Relaxed structures from a DFT study of Tl on In's site at the coherent twin boundary on (111) in InP (F-43m); a rotation twin

They can include metastable forms, forms that only their symmetry keeps from distorting, and reference structures, such as a clean host or a free molecule. Many lattices were held, and may come from another functional. Learned potentials proposed many of the starting structures, and made any amorphous part.

A periodic cell with the fault and a point defect at one site (119 In, 120 P and 1 Tl atoms), relaxed in r2SCAN:
240
Lattice="12.6145 -7.283 0 0 14.566 0 0 0 34.3467" pbc="T T T"
P 6.306 -3.641 2.566
P 10.508 -3.639 2.562
P 0 -0.001 2.565
P 4.206 0 2.565
P 8.409 0 2.566
P 2.104 3.642 2.565
P 6.312 3.644 2.562
P 10.514 3.642 2.566
P 0.001 7.281 2.566
P 4.206 7.282 2.566
P 8.411 7.284 2.566
P 2.103 10.92 2.562
In 8.409 -4.854 3.424
In 12.612 -4.853 3.415
In 6.308 -1.214 3.426
In 10.512 -1.213 3.424
In 4.21 2.43 3.416
In 8.412 2.428 3.424
In 2.103 6.069 3.426
In 6.309 6.07 3.424
In 10.513 6.069 3.425
In 0.001 9.709 3.424
In 4.205 9.709 3.424
In 2.103 13.348 3.416
P 8.407 -4.854 5.998
P 12.591 -4.842 5.985
P 6.308 -1.214 6
P 10.509 -1.212 5.998
P 4.232 2.442 5.988
P 8.416 2.429 5.998
P 2.104 6.067 6
P 6.313 6.071 5.998
P 10.514 6.069 6
P 0.001 9.705 5.998
P 4.207 9.704 5.998
P 2.106 13.322 5.988
In 8.41 -2.428 6.863
In 12.612 -2.423 6.862
Tl 2.104 1.213 6.86
In 6.317 1.213 6.862
In 10.514 1.213 6.863
In 4.211 4.861 6.863
In 8.412 4.855 6.862
In 2.104 8.495 6.863
In 6.31 8.496 6.863
In 10.507 8.497 6.862
In -0.001 12.132 6.862
In 4.211 12.13 6.863
P 10.513 -6.071 9.444
P 4.207 -2.429 9.444
P 8.412 -2.429 9.444
P 6.309 1.213 9.444
P 10.514 1.213 9.444
P 0.001 4.855 9.443
P 4.206 4.854 9.444
P 8.411 4.854 9.444
P 2.104 8.496 9.444
P 6.309 8.496 9.444
P 0.002 12.137 9.443
P 2.103 1.212 9.473
In 8.411 -4.857 10.301
In 12.611 -4.854 10.305
In 6.309 -1.215 10.3
In 10.514 -1.215 10.301
In 4.21 2.429 10.306
In 8.411 2.426 10.301
In 2.103 6.068 10.301
In 6.308 6.068 10.301
In 10.514 6.067 10.301
In 0.002 9.71 10.301
In 4.206 9.709 10.301
In 2.104 13.346 10.306
P 8.411 -4.856 12.875
P 6.308 -1.215 12.875
P 10.513 -1.215 12.876
P -0.001 2.428 12.88
P 4.208 2.428 12.88
P 8.411 2.427 12.875
P 2.103 6.068 12.875
P 6.308 6.068 12.875
P 10.513 6.068 12.875
P 0.001 9.71 12.875
P 4.206 9.71 12.875
P 2.103 13.349 12.88
In 6.308 -3.643 13.733
In 10.511 -3.641 13.736
In 0 -0.001 13.733
In 4.206 -0.001 13.734
In 8.41 -0.001 13.733
In 2.103 3.641 13.733
In 6.31 3.642 13.736
In 10.513 3.64 13.733
In 0.001 7.282 13.733
In 4.206 7.282 13.733
In 8.411 7.282 13.732
In 2.103 10.921 13.737
P 6.308 -3.642 16.308
P 10.512 -3.641 16.311
P 0 0 16.309
P 4.205 0 16.309
P 8.41 0 16.308
P 2.103 3.641 16.309
P 6.309 3.642 16.311
P 10.513 3.641 16.308
P 0 7.283 16.308
P 4.205 7.282 16.308
P 8.41 7.283 16.308
P 2.103 10.923 16.311
In 10.512 -6.07 17.167
In 4.205 -2.428 17.167
In 8.409 -2.428 17.167
In 2.103 1.213 17.166
In 6.308 1.213 17.167
In 10.512 1.213 17.166
In 0 4.855 17.167
In 4.205 4.855 17.167
In 8.411 4.856 17.167
In 2.103 8.495 17.168
In 6.307 8.496 17.166
In 0 12.138 17.167
P 10.512 -6.069 19.742
P 4.205 -2.427 19.742
P 8.409 -2.427 19.742
P 2.102 1.214 19.742
P 6.307 1.214 19.742
P 10.512 1.214 19.741
P 0 4.856 19.742
P 4.204 4.856 19.742
P 8.41 4.856 19.742
P 2.102 8.497 19.743
P 6.307 8.497 19.741
P 0 12.139 19.742
In 8.409 -4.855 20.599
In 2.102 -1.214 20.599
In 6.307 -1.214 20.6
In 10.512 -1.214 20.599
In -0.001 2.428 20.599
In 4.204 2.428 20.599
In 8.409 2.428 20.599
In 2.102 6.069 20.6
In 6.307 6.069 20.599
In 10.512 6.069 20.6
In -0.001 9.711 20.599
In 4.204 9.711 20.599
P 8.409 -4.855 23.173
P 2.102 -1.213 23.173
P 6.306 -1.213 23.174
P 10.511 -1.213 23.173
P -0.001 2.428 23.173
P 4.204 2.428 23.173
P 8.409 2.428 23.173
P 2.102 6.07 23.174
P 6.306 6.07 23.173
P 10.511 6.07 23.174
P -0.001 9.711 23.174
P 4.204 9.711 23.173
In 6.306 -3.641 24.036
In 10.511 -3.641 24.035
In -0.001 0.001 24.036
In 4.204 0.001 24.035
In 8.409 0.001 24.035
In 2.101 3.642 24.036
In 6.306 3.642 24.036
In 10.511 3.642 24.036
In -0.001 7.284 24.036
In 4.204 7.284 24.035
In 8.409 7.284 24.035
In 2.101 10.925 24.036
P 6.306 -3.641 26.617
P 10.511 -3.641 26.617
P -0.001 0.001 26.617
P 4.204 0.001 26.617
P 8.409 0.001 26.617
P 2.101 3.642 26.617
P 6.306 3.642 26.617
P 10.511 3.642 26.617
P -0.001 7.284 26.617
P 4.204 7.284 26.617
P 8.409 7.284 26.617
P 2.102 10.925 26.617
In 8.409 -4.854 27.473
In 2.102 -1.213 27.473
In 6.306 -1.213 27.472
In 10.511 -1.213 27.473
In -0.001 2.429 27.473
In 4.204 2.429 27.473
In 8.409 2.429 27.473
In 2.102 6.07 27.472
In 6.307 6.07 27.473
In 10.512 6.07 27.472
In -0.001 9.711 27.473
In 4.204 9.712 27.473
P 8.408 -4.854 30.047
P 2.101 -1.213 30.047
P 6.306 -1.213 30.046
P 10.511 -1.213 30.047
P -0.001 2.428 30.047
P 4.204 2.429 30.047
P 8.409 2.428 30.047
P 2.102 6.069 30.046
P 6.307 6.07 30.047
P 10.512 6.07 30.046
P -0.001 9.711 30.047
P 4.204 9.711 30.047
In 10.511 -6.068 30.904
In 4.204 -2.427 30.905
In 8.408 -2.426 30.904
In 2.102 1.215 30.905
In 6.306 1.215 30.905
In 10.511 1.215 30.905
In -0.001 4.856 30.904
In 4.204 4.856 30.905
In 8.41 4.857 30.904
In 2.102 8.497 30.904
In 6.306 8.498 30.905
In -0.001 12.139 30.905
P 10.512 -6.068 33.479
P 4.204 -2.427 33.479
P 8.407 -2.426 33.479
P 2.102 1.214 33.48
P 6.307 1.215 33.479
P 10.512 1.214 33.481
P -0.001 4.856 33.479
P 4.205 4.856 33.479
P 8.412 4.857 33.478
P 2.102 8.495 33.478
P 6.307 8.497 33.481
P 0 12.138 33.479
In 6.306 -3.641 34.338
In 10.51 -3.64 34.334
In -0.001 0 34.336
In 4.205 0 34.337
In 8.409 0.001 34.338
In 2.102 3.643 34.337
In 6.309 3.643 34.334
In 10.513 3.642 34.338
In 0 7.283 34.338
In 4.205 7.283 34.338
In 8.41 7.284 34.338
In 2.102 10.922 34.335

A periodic cell with the fault and a point defect at one site (119 In, 120 P and 1 Tl atoms), relaxed in r2SCAN:
240
Lattice="12.6145 -7.283 0 0 14.566 0 0 0 34.3467" pbc="T T T"
P 6.309 -3.644 2.564
P 10.513 -3.641 2.565
P 0.002 0 2.565
P 4.207 0 2.566
P 8.411 0 2.566
P 2.104 3.641 2.566
P 6.308 3.641 2.566
P 10.515 3.642 2.565
P 0 7.283 2.565
P 4.206 7.282 2.566
P 8.413 7.283 2.565
P 2.104 10.923 2.565
In 8.411 -4.856 3.423
In 2.104 -1.216 3.421
In 6.309 -1.216 3.421
In 10.513 -1.214 3.424
In 0.001 2.428 3.422
In 4.207 2.427 3.426
In 8.413 2.428 3.421
In 2.103 6.07 3.422
In 6.31 6.069 3.422
In 10.514 6.069 3.424
In 0.002 9.71 3.424
In 4.207 9.71 3.424
P 8.411 -4.855 5.998
P 6.309 -1.217 5.995
P 10.513 -1.214 5.998
P -0.001 2.429 5.995
P 4.207 2.427 6.001
P 8.414 2.429 5.995
P 2.102 6.07 5.996
P 6.311 6.071 5.995
P 10.514 6.069 5.998
P 0.002 9.71 5.998
P 4.207 9.71 5.998
P 2.104 13.349 5.995
In 10.513 -6.069 6.86
In 4.207 -2.428 6.86
In 8.412 -2.428 6.86
In 2.101 1.212 6.853
In 6.313 1.212 6.853
In 10.514 1.214 6.861
In 0.002 4.855 6.861
In 4.207 4.859 6.854
In 8.412 4.856 6.86
In 2.104 8.497 6.86
In 6.309 8.497 6.861
In 0.002 12.138 6.86
P 4.206 -2.426 9.442
P 8.414 -2.431 9.442
P 2.08 1.201 9.432
P 6.331 1.201 9.433
P 10.517 1.212 9.442
P 0.001 4.855 9.442
P 4.204 4.883 9.433
P 8.41 4.855 9.442
P 12.612 4.852 9.442
P 2.103 8.501 9.442
P 6.308 8.501 9.442
P 10.509 8.495 9.442
In 8.411 -4.856 10.3
In 12.608 -4.855 10.3
In 6.311 -1.22 10.3
In 10.513 -1.215 10.3
Tl 4.206 2.428 10.307
In 8.417 2.428 10.3
In 2.098 6.075 10.3
In 6.311 6.075 10.3
In 10.512 6.068 10.299
In 0.001 9.711 10.3
In 4.205 9.712 10.299
In 2.1 13.346 10.299
P 8.409 -4.855 12.875
P 2.102 -1.213 12.874
P 6.306 -1.214 12.874
P 10.512 -1.213 12.874
P -0.001 2.429 12.875
P 4.203 2.428 12.91
P 8.409 2.428 12.875
P 2.101 6.07 12.875
P 6.307 6.07 12.875
P 10.512 6.069 12.874
P -0.001 9.711 12.875
P 4.204 9.711 12.874
In 6.307 -3.642 13.733
In 10.511 -3.641 13.733
In -0.001 0.001 13.732
In 4.204 -0.006 13.74
In 8.409 0 13.732
In 12.613 0.001 13.733
In 2.095 3.646 13.741
In 6.312 3.645 13.74
In 10.511 3.642 13.733
In 4.204 7.284 13.732
In 8.409 7.283 13.733
In 2.102 10.925 13.733
P 12.613 -7.283 16.307
P 6.306 -3.642 16.308
P 10.511 -3.641 16.308
P 4.204 -0.003 16.315
P 8.408 0 16.308
P 12.612 0 16.309
P 2.099 3.643 16.315
P 6.308 3.643 16.314
P 10.511 3.642 16.308
P 4.203 7.284 16.307
P 8.409 7.283 16.308
P 2.101 10.925 16.308
In 10.511 -6.069 17.166
In 8.408 -2.427 17.166
In 12.61 -2.426 17.171
In 2.1 1.214 17.168
In 6.306 1.214 17.168
In 10.51 1.215 17.167
In 4.204 4.857 17.168
In 8.41 4.857 17.17
In 12.613 4.856 17.166
In 2.101 8.497 17.166
In 6.306 8.497 17.166
In 4.203 12.136 17.17
P 10.511 -6.069 19.741
P 8.408 -2.427 19.742
P 12.612 -2.427 19.745
P 2.101 1.214 19.743
P 6.306 1.214 19.743
P 10.51 1.214 19.742
P 4.203 4.856 19.743
P 8.409 4.856 19.744
P 12.613 4.856 19.741
P 2.101 8.497 19.741
P 6.306 8.497 19.742
P 4.203 12.137 19.745
In 8.408 -4.855 20.599
In 12.613 -4.855 20.6
In 2.101 -1.214 20.6
In 6.306 -1.214 20.6
In 10.509 -1.213 20.601
In 4.203 2.428 20.6
In 8.408 2.428 20.601
In 12.613 2.428 20.599
In 2.101 6.07 20.6
In 6.306 6.07 20.6
In 10.511 6.07 20.601
In 4.203 9.71 20.601
P 8.409 -4.855 23.173
P 2.101 -1.214 23.174
P 6.306 -1.214 23.174
P 10.51 -1.214 23.175
P -0.001 2.428 23.174
P 4.204 2.428 23.174
P 8.409 2.428 23.175
P 2.101 6.069 23.174
P 6.306 6.069 23.174
P 10.511 6.069 23.175
P -0.001 9.711 23.174
P 4.204 9.71 23.175
In 6.306 -3.642 24.036
In 10.511 -3.642 24.036
In -0.001 0 24.037
In 4.203 0 24.036
In 8.408 0 24.037
In 12.613 0 24.036
In 2.101 3.641 24.036
In 6.306 3.641 24.036
In 10.511 3.641 24.036
In 4.204 7.283 24.037
In 8.408 7.283 24.036
In 2.101 10.924 24.036
P 6.307 -3.642 26.617
P 10.512 -3.642 26.617
P 0 0 26.618
P 4.204 -0.001 26.617
P 8.409 -0.001 26.618
P 2.102 3.641 26.617
P 6.307 3.641 26.617
P 10.512 3.641 26.617
P 0 7.282 26.617
P 4.204 7.282 26.618
P 8.409 7.282 26.617
P 2.102 10.924 26.617
In 8.409 -4.856 27.473
In 2.102 -1.214 27.473
In 6.307 -1.214 27.474
In 10.512 -1.214 27.474
In 0 2.427 27.473
In 4.205 2.427 27.473
In 8.409 2.427 27.474
In 2.102 6.069 27.473
In 6.307 6.069 27.474
In 10.512 6.069 27.473
In 0 9.71 27.473
In 4.205 9.71 27.473
P 8.41 -4.856 30.048
P 2.103 -1.214 30.048
P 6.307 -1.214 30.048
P 10.512 -1.215 30.048
P 0 2.427 30.048
P 4.205 2.427 30.048
P 8.41 2.427 30.048
P 2.103 6.068 30.048
P 6.308 6.068 30.048
P 10.512 6.068 30.048
P 0 9.71 30.048
P 4.205 9.71 30.048
In 10.513 -6.07 30.905
In 4.205 -2.428 30.905
In 8.41 -2.428 30.905
In 2.103 1.213 30.905
In 6.308 1.213 30.905
In 10.512 1.213 30.905
In 0.001 4.855 30.905
In 4.205 4.855 30.905
In 8.41 4.855 30.905
In 2.103 8.496 30.905
In 6.308 8.496 30.905
In 0.001 12.138 30.905
P 10.513 -6.069 33.48
P 4.206 -2.428 33.48
P 8.41 -2.428 33.48
P 2.104 1.213 33.48
P 6.308 1.213 33.48
P 10.513 1.213 33.479
P 0.001 4.854 33.48
P 4.206 4.855 33.48
P 8.411 4.855 33.48
P 2.104 8.496 33.48
P 6.308 8.496 33.48
P 0.001 12.138 33.48
In 6.308 -3.643 34.337
In 10.513 -3.642 34.337
In 0.001 0 34.337
In 4.206 0 34.338
In 8.411 0 34.337
In 2.104 3.641 34.338
In 6.308 3.641 34.338
In 10.514 3.641 34.337
In 0.001 7.283 34.337
In 4.206 7.282 34.338
In 8.411 7.283 34.337
In 2.104 10.923 34.337

A periodic cell with the fault and a point defect at one site (119 In, 120 P and 1 Tl atoms), relaxed in r2SCAN:
240
Lattice="12.6145 -7.283 0 0 14.566 0 0 0 34.3467" pbc="T T T"
P 10.507 -3.639 2.566
P -0.001 0.001 2.567
P 4.204 -0.031 2.555
P 8.408 0 2.567
P 12.609 0.003 2.565
P 10.515 3.644 2.566
P 2.076 3.656 2.556
P 6.332 3.656 2.555
P 4.204 7.283 2.567
P 8.413 7.286 2.566
P 2.101 10.92 2.566
P 6.306 10.92 2.566
In 8.409 -4.855 3.426
In 12.606 -4.855 3.426
In 6.311 -1.221 3.426
In 10.51 -1.213 3.426
Tl 4.205 2.427 3.419
In 8.416 2.427 3.426
In 2.098 6.076 3.426
In 6.31 6.076 3.426
In 10.512 6.07 3.426
In -0.001 9.711 3.426
In 4.204 9.709 3.426
In 2.097 13.346 3.426
P 8.408 -4.855 6
P 12.612 -4.855 6
P 2.1 -1.214 6.001
P 6.305 -1.214 6.001
P 10.51 -1.214 6
P 4.203 2.428 6.026
P 8.408 2.428 6
P 12.612 2.428 6
P 2.101 6.069 6
P 6.305 6.07 6
P 10.51 6.069 6.001
P 4.203 9.711 6.001
In 10.51 -6.069 6.863
In 4.203 -2.428 6.863
In 8.408 -2.428 6.863
In 12.613 -2.427 6.863
In 2.097 1.212 6.868
In 6.309 1.212 6.868
In 10.51 1.214 6.863
In 4.203 4.86 6.868
In 8.408 4.856 6.863
In 12.612 4.855 6.863
In 2.1 8.497 6.863
In 6.306 8.497 6.863
P 10.51 -6.069 9.444
P 4.203 -2.427 9.445
P 8.408 -2.428 9.445
P 12.613 -2.428 9.444
P 2.099 1.213 9.449
P 6.307 1.213 9.449
P 10.51 1.214 9.445
P 4.203 4.857 9.449
P 8.407 4.855 9.445
P 12.612 4.855 9.444
P 2.1 8.497 9.445
P 6.305 8.497 9.444
In 8.408 -4.855 10.301
In 12.611 -4.855 10.303
In 6.305 -1.215 10.303
In 10.51 -1.214 10.301
In 4.203 2.428 10.3
In 8.409 2.428 10.303
In 12.612 2.428 10.301
In 2.099 6.07 10.303
In 6.306 6.07 10.303
In 10.51 6.069 10.301
In 4.203 9.711 10.301
In 2.1 13.351 10.303
P 8.409 -4.855 12.875
P 12.613 -4.855 12.877
P 2.101 -1.214 12.877
P 6.306 -1.214 12.877
P 10.511 -1.214 12.875
P 4.204 2.428 12.875
P 8.409 2.428 12.877
P 2.101 6.07 12.877
P 6.307 6.07 12.877
P 10.511 6.069 12.875
P -0.001 9.711 12.875
P 4.204 9.711 12.875
In 12.613 -7.283 13.733
In 6.306 -3.642 13.734
In 10.51 -3.641 13.733
In 4.204 0 13.733
In 8.409 0 13.733
In 12.613 0 13.734
In 2.102 3.642 13.733
In 6.306 3.642 13.733
In 10.511 3.642 13.733
In 4.204 7.283 13.733
In 8.409 7.283 13.733
In 2.101 10.924 13.733
P 6.307 -3.642 16.308
P 10.512 -3.641 16.308
P 0 0 16.308
P 4.205 0 16.308
P 8.41 0 16.308
P 2.103 3.642 16.308
P 6.307 3.642 16.308
P 10.512 3.642 16.308
P 0 7.283 16.308
P 4.205 7.283 16.308
P 8.41 7.283 16.308
P 2.102 10.924 16.308
In 10.512 -6.069 17.166
In 4.205 -2.428 17.166
In 8.41 -2.428 17.166
In 2.102 1.214 17.166
In 6.307 1.214 17.166
In 10.512 1.214 17.166
In 0 4.855 17.166
In 4.205 4.855 17.166
In 8.41 4.855 17.166
In 2.102 8.497 17.166
In 6.307 8.497 17.166
In 0 12.138 17.166
P 10.513 -6.069 19.741
P 4.206 -2.428 19.741
P 8.411 -2.428 19.741
P 2.104 1.214 19.741
P 6.308 1.214 19.741
P 10.513 1.214 19.741
P 0.001 4.855 19.74
P 4.206 4.855 19.741
P 8.411 4.855 19.741
P 2.104 8.497 19.741
P 6.308 8.497 19.741
P 0.001 12.138 19.741
In 8.411 -4.856 20.598
In 2.104 -1.214 20.598
In 6.308 -1.214 20.598
In 10.513 -1.214 20.598
In 0.001 2.428 20.598
In 4.206 2.427 20.598
In 8.411 2.428 20.598
In 2.103 6.069 20.598
In 6.308 6.069 20.598
In 10.513 6.069 20.598
In 0.001 9.711 20.598
In 4.206 9.711 20.598
P 8.412 -4.856 23.172
P 2.105 -1.214 23.172
P 6.309 -1.214 23.172
P 10.514 -1.214 23.172
P 0.002 2.428 23.172
P 4.207 2.427 23.172
P 8.412 2.428 23.172
P 2.104 6.069 23.172
P 6.309 6.069 23.172
P 10.514 6.069 23.172
P 0.002 9.711 23.172
P 4.207 9.711 23.172
In 6.309 -3.642 24.034
In 10.514 -3.642 24.034
In 0.002 0 24.034
In 4.207 0 24.034
In 8.411 0 24.034
In 2.104 3.641 24.034
In 6.309 3.641 24.034
In 10.514 3.641 24.034
In 0.002 7.283 24.034
In 4.207 7.283 24.034
In 8.412 7.283 24.034
In 2.104 10.924 24.034
P 6.31 -3.642 26.616
P 10.514 -3.642 26.615
P 0.003 0 26.615
P 4.207 0 26.616
P 8.412 0 26.615
P 2.105 3.641 26.615
P 6.31 3.641 26.616
P 10.515 3.641 26.616
P 0.002 7.283 26.616
P 4.207 7.282 26.615
P 8.412 7.283 26.616
P 2.105 10.924 26.616
In 8.412 -4.855 27.472
In 2.105 -1.214 27.472
In 6.31 -1.214 27.472
In 10.514 -1.214 27.471
In 0.002 2.428 27.472
In 4.207 2.428 27.472
In 8.412 2.428 27.472
In 2.105 6.069 27.471
In 6.31 6.069 27.472
In 10.515 6.069 27.471
In 0.003 9.71 27.472
In 4.207 9.71 27.471
P 8.412 -4.856 30.047
P 2.105 -1.214 30.046
P 6.309 -1.214 30.046
P 10.512 -1.213 30.045
P 0.002 2.428 30.046
P 4.207 2.427 30.047
P 8.411 2.428 30.046
P 2.104 6.069 30.046
P 6.309 6.069 30.046
P 10.516 6.07 30.045
P 0.002 9.71 30.047
P 4.207 9.708 30.045
In 10.514 -6.069 30.904
In 4.207 -2.43 30.901
In 8.411 -2.428 30.904
In 2.104 1.214 30.904
In 6.309 1.214 30.904
In 10.513 1.214 30.904
In 0 4.856 30.901
In 4.207 4.856 30.904
In 8.414 4.856 30.901
In 2.104 8.496 30.904
In 6.309 8.496 30.904
In 0.002 12.138 30.904
P 10.514 -6.068 33.48
P 8.409 -2.427 33.479
P 12.611 -2.426 33.475
P 2.103 1.214 33.48
P 6.307 1.214 33.479
P 10.511 1.215 33.479
P 4.205 4.855 33.479
P 8.414 4.858 33.475
P 2.103 8.495 33.479
P 6.308 8.496 33.479
P 0.002 12.139 33.48
P 4.205 12.134 33.475
In 6.308 -3.643 34.337
In 10.511 -3.641 34.337
In 0.001 0 34.338
In 4.205 -0.005 34.33
In 8.41 0 34.338
In 2.099 3.644 34.33
In 6.312 3.644 34.33
In 10.514 3.642 34.337
In -0.001 7.284 34.337
In 4.205 7.283 34.338
In 8.411 7.284 34.337
In 2.103 10.923 34.337

A periodic cell with the fault and a point defect at one site (119 In, 120 P and 1 Tl atoms), relaxed in r2SCAN:
240
Lattice="12.6145 -7.283 0 0 14.566 0 0 0 34.3467" pbc="T T T"
P 6.307 -3.642 2.567
P 10.512 -3.642 2.567
P 0 0 2.567
P 4.204 0 2.567
P 8.409 0 2.566
P 2.102 3.642 2.567
P 6.307 3.642 2.566
P 10.511 3.642 2.567
P -0.001 7.283 2.566
P 4.204 7.283 2.566
P 8.409 7.283 2.567
P 2.102 10.925 2.567
In 8.409 -4.855 3.425
In 2.102 -1.214 3.425
In 6.307 -1.214 3.424
In 10.511 -1.213 3.424
In 0 2.428 3.425
In 4.205 2.428 3.424
In 8.409 2.427 3.424
In 2.102 6.07 3.424
In 6.306 6.069 3.424
In 10.512 6.069 3.425
In -0.001 9.711 3.424
In 4.205 9.711 3.424
P 8.409 -4.855 5.999
P 2.102 -1.214 5.999
P 6.308 -1.213 5.998
P 10.511 -1.213 5.998
P -0.001 2.428 5.999
P 4.204 2.428 5.999
P 8.409 2.426 5.998
P 2.103 6.07 5.998
P 6.306 6.07 5.998
P 10.511 6.069 5.999
P -0.001 9.711 5.999
P 4.204 9.71 5.998
In 10.511 -6.069 6.861
In 4.206 -2.428 6.858
In 8.41 -2.428 6.861
In 2.102 1.214 6.861
In 6.306 1.214 6.861
In 10.511 1.214 6.861
In 0 4.857 6.858
In 4.204 4.855 6.861
In 8.408 4.854 6.858
In 2.102 8.498 6.861
In 6.307 8.497 6.861
In -0.001 12.138 6.861
P 10.511 -6.069 9.443
P 4.209 -2.43 9.439
P 8.411 -2.428 9.443
P 2.102 1.214 9.442
P 6.306 1.213 9.443
P 10.511 1.215 9.443
P -0.001 4.86 9.438
P 4.203 4.855 9.443
P 8.405 4.853 9.438
P 2.102 8.498 9.442
P 6.307 8.496 9.443
P -0.001 12.138 9.442
In 8.409 -4.856 10.3
In 2.105 -1.216 10.292
In 6.308 -1.215 10.299
In 10.511 -1.213 10.299
In -0.001 2.432 10.292
In 4.204 2.427 10.3
In 8.408 2.427 10.299
In 2.102 6.07 10.299
In 6.305 6.068 10.299
In 10.508 6.067 10.292
In -0.001 9.711 10.3
In 4.205 9.71 10.299
P 8.411 -4.856 12.874
P 2.128 -1.228 12.863
P 6.312 -1.216 12.873
P 10.512 -1.209 12.873
P 4.205 2.427 12.874
P 8.406 2.425 12.873
P 0 2.456 12.864
P 2.103 6.074 12.873
P 6.303 6.067 12.873
P 10.488 6.055 12.864
P 0 9.711 12.874
P 4.209 9.708 12.873
In 6.308 -3.642 13.733
In 10.508 -3.636 13.733
Tl 0.001 -0.001 13.732
In 4.213 0 13.733
In 8.41 0 13.733
In 2.106 3.647 13.733
In 6.306 3.641 13.733
In 10.509 3.635 13.733
In 0 7.284 13.733
In 4.205 7.283 13.733
In 8.402 7.283 13.733
In 2.106 10.918 13.733
P 6.308 -3.642 16.308
P 10.512 -3.642 16.308
P 0.001 0 16.338
P 4.206 0 16.308
P 8.41 -0.001 16.308
P 2.103 3.642 16.308
P 6.308 3.641 16.308
P 10.513 3.641 16.308
P 0 7.283 16.308
P 4.205 7.283 16.308
P 8.409 7.283 16.308
P 2.103 10.924 16.308
In 10.508 -6.067 17.172
In 4.205 -2.428 17.167
In 8.41 -2.428 17.167
In 2.108 1.216 17.172
In 6.308 1.214 17.167
In 10.512 1.213 17.167
In 0.001 4.855 17.166
In 4.205 4.855 17.167
In 8.41 4.855 17.167
In 2.102 8.496 17.167
In 6.307 8.497 17.167
In 0 12.133 17.172
P 10.511 -6.068 19.747
P 4.205 -2.428 19.742
P 8.41 -2.428 19.742
P 2.105 1.215 19.748
P 6.308 1.214 19.742
P 10.513 1.213 19.742
P 0.001 4.855 19.742
P 4.206 4.855 19.742
P 8.411 4.855 19.742
P 2.103 8.496 19.742
P 6.308 8.497 19.742
P 0.001 12.136 19.747
In 8.408 -4.855 20.603
In 2.103 -1.214 20.601
In 6.308 -1.214 20.6
In 10.512 -1.215 20.6
In 0.001 2.428 20.601
In 4.207 2.428 20.603
In 8.411 2.427 20.6
In 2.103 6.068 20.6
In 6.308 6.069 20.6
In 10.512 6.069 20.601
In 0 9.708 20.603
In 4.205 9.71 20.6
P 8.409 -4.855 23.177
P 2.103 -1.214 23.176
P 6.307 -1.214 23.174
P 10.512 -1.214 23.174
P 0 2.428 23.176
P 4.206 2.428 23.177
P 8.41 2.427 23.174
P 2.103 6.069 23.174
P 6.308 6.069 23.174
P 10.512 6.069 23.175
P 0 9.709 23.177
P 4.205 9.71 23.174
In 6.307 -3.641 24.038
In 10.512 -3.642 24.037
In 0 0 24.037
In 4.205 0 24.037
In 8.41 -0.001 24.036
In 2.103 3.641 24.037
In 6.308 3.642 24.038
In 10.512 3.641 24.037
In 0 7.282 24.038
In 4.205 7.283 24.036
In 8.41 7.283 24.037
In 2.103 10.924 24.037
P 6.307 -3.642 26.619
P 10.512 -3.642 26.618
P 0 0 26.618
P 4.204 0 26.618
P 8.409 0 26.618
P 2.102 3.641 26.618
P 6.307 3.641 26.619
P 10.512 3.641 26.618
P 0 7.282 26.619
P 4.204 7.283 26.618
P 8.409 7.282 26.618
P 2.102 10.924 26.618
In 8.409 -4.856 27.474
In 2.102 -1.214 27.475
In 6.307 -1.214 27.475
In 10.512 -1.214 27.475
In 0 2.427 27.474
In 4.205 2.427 27.474
In 8.41 2.427 27.475
In 2.102 6.069 27.475
In 6.307 6.069 27.475
In 10.512 6.069 27.474
In 0 9.71 27.474
In 4.204 9.71 27.475
P 8.409 -4.856 30.048
P 2.102 -1.214 30.049
P 6.307 -1.214 30.049
P 10.512 -1.214 30.049
P 0 2.427 30.049
P 4.204 2.427 30.049
P 8.409 2.427 30.049
P 2.102 6.069 30.049
P 6.307 6.069 30.049
P 10.512 6.069 30.049
P 0 9.71 30.048
P 4.204 9.71 30.049
In 10.512 -6.069 30.906
In 4.205 -2.428 30.906
In 8.409 -2.428 30.906
In 2.102 1.214 30.906
In 6.307 1.214 30.906
In 10.512 1.214 30.906
In 0 4.855 30.906
In 4.204 4.855 30.906
In 8.409 4.855 30.906
In 2.102 8.497 30.906
In 6.307 8.497 30.906
In 0 12.138 30.906
P 10.511 -6.069 33.481
P 4.204 -2.428 33.481
P 8.409 -2.428 33.481
P 2.102 1.214 33.481
P 6.306 1.214 33.481
P 10.511 1.214 33.481
P -0.001 4.855 33.481
P 4.204 4.855 33.481
P 8.409 4.855 33.481
P 2.102 8.497 33.481
P 6.307 8.497 33.481
P -0.001 12.138 33.481
In 6.307 -3.642 34.338
In 10.512 -3.642 34.339
In 0 0 34.338
In 4.204 0 34.339
In 8.409 0 34.338
In 2.102 3.641 34.339
In 6.307 3.642 34.338
In 10.512 3.642 34.339
In -0.001 7.283 34.338
In 4.204 7.283 34.338
In 8.409 7.283 34.339
In 2.102 10.925 34.339
